Relaxed crystal structures

HfTiO4 (P-1), relaxed in HSE06:
{"group": "P-1", "cell": {"a": 4.87, "b": 5.022, "c": 5.347, "alpha": 94.59, "beta": 92.28, "gamma": 94.32}, "sites": [["Hf", "2i", 0.0242, 0.2801, 0.2175], ["Ti", "2i", 0.4733, 0.2418, 0.6893], ["O", "2i", 0.2185, 0.0848, 0.8812], ["O", "2i", 0.2473, 0.593, 0.0798], ["O", "2i", 0.2562, 0.5231, 0.5633], ["O", "2i", 0.2927, 0.0445, 0.3847]]}

Hf2SnO6 (P42/mnm), relaxed in HSE06:
{"group": "P4_2/mnm", "cell": {"a": 4.815, "c": 9.644}, "sites": [["Sn", "2a", 0, 0, 0], ["Hf", "4e", 0, 0, 0.3338], ["O", "4f", 0.3037, 0.3037, 0], ["O", "8j", 0.3062, 0.3062, 0.3352]]}

ScHfTaO6 (P42nm), relaxed in HSE06:
{"group": "P4_2nm", "cell": {"a": 4.786, "c": 9.477}, "sites": [["Hf", "2a", 0, 0, 0], ["Sc", "2a", 0, 0, 0.3328], ["Ta", "2a", 0, 0, 0.6657], ["O", "4c", 0.3076, 0.3076, 0.0081], ["O", "4c", 0.3102, 0.3102, 0.3253], ["O", "4c", 0.2954, 0.2954, 0.6632]]}

AlHfTaO6 (P42nm), relaxed in HSE06:
{"group": "P4_2nm", "cell": {"a": 4.659, "c": 9.128}, "sites": [["Hf", "2a", 0, 0, 0], ["Al", "2a", 0, 0, 0.331], ["Ta", "2a", 0, 0, 0.665], ["O", "4c", 0.3142, 0.3142, 0.992], ["O", "4c", 0.2966, 0.2966, 0.3219], ["O", "4c", 0.3028, 0.3028, 0.6747]]}

HfZr2O6 (P42/mnm), relaxed in HSE06:
{"group": "P4_2/mnm", "cell": {"a": 4.85, "c": 9.716}, "sites": [["Hf", "2a", 0, 0, 0], ["Zr", "4e", 0, 0, 0.3333], ["O", "4f", 0.3054, 0.3054, 0], ["O", "8j", 0.3062, 0.3062, 0.3341]]}

ScHf4TaO12 (Cmm2), relaxed in HSE06:
{"group": "Cmm2", "cell": {"a": 6.794, "b": 6.812, "c": 9.604}, "sites": [["Hf", "2a", 0, 0, 0.004], ["Sc", "2a", 0, 0, 0.3317], ["Ta", "2a", 0, 0, 0.6637], ["Hf", "2b", 0, 0.5, 0.1697], ["Hf", "2b", 0, 0.5, 0.4973], ["Hf", "2b", 0, 0.5, 0.8338], ["O", "4d", 0.3058, 0, -0.0033], ["O", "4d", 0.307, 0, 0.3364], ["O", "4d", 0.2961, 0, 0.6679], ["O", "4e", 0, 0.1952, 0.1635], ["O", "4e", 0, 0.1928, 0.5142], ["O", "4e", 0, 0.1917, 0.824]]}

ScHf4TaO12 (P21), relaxed in HSE06:
{"group": "P2_1", "cell": {"a": 15.259, "b": 5.133, "c": 5.282, "beta": 99.73}, "sites": [["Hf", "2a", 0.0934, 0.0415, 0.9583], ["Hf", "2a", 0.0926, 0.4589, 0.457], ["Sc", "2a", 0.4273, 0.0347, 0.9605], ["Ta", "2a", 0.4282, 0.4452, 0.4602], ["Hf", "2a", 0.7542, 0.0419, 0.9565], ["Hf", "2a", 0.7562, 0.4576, 0.4547], ["O", "2a", 0.0225, 0.3296, 0.0972], ["O", "2a", 0.023, 0.1725, 0.5998], ["O", "2a", 0.3632, 0.338, 0.111], ["O", "2a", 0.3561, 0.1898, 0.5937], ["O", "2a", 0.6888, 0.334, 0.0984], ["O", "2a", 0.6818, 0.1683, 0.5909], ["O", "2a", 0.1542, 0.756, 0.2308], ["O", "2a", 0.1501, 0.744, 0.7273], ["O", "2a", 0.4842, 0.7498, 0.2432], ["O", "2a", 0.4816, 0.7323, 0.7092], ["O", "2a", 0.8139, 0.758, 0.2279], ["O", "2a", 0.815, 0.7431, 0.7281]]}

ScHf4TaO12 (P21212), relaxed in HSE06:
{"group": "P2_12_12", "cell": {"a": 5.209, "b": 14.559, "c": 5.723}, "sites": [["Sc", "2a", 0, 0, 0.9219], ["Ta", "2b", 0, 0.5, 0.4157], ["Hf", "4c", -0.014, 0.3342, 0.9311], ["Hf", "4c", 0.4978, 0.3346, 0.5774], ["O", "4c", 0.1609, 0.0941, 0.1389], ["O", "4c", 0.1609, 0.4256, 0.1495], ["O", "4c", 0.1828, 0.7591, 0.1459], ["O", "4c", 0.3217, 0.2424, 0.3578], ["O", "4c", 0.3153, 0.5728, 0.3673], ["O", "4c", 0.3434, 0.913, 0.3666]]}
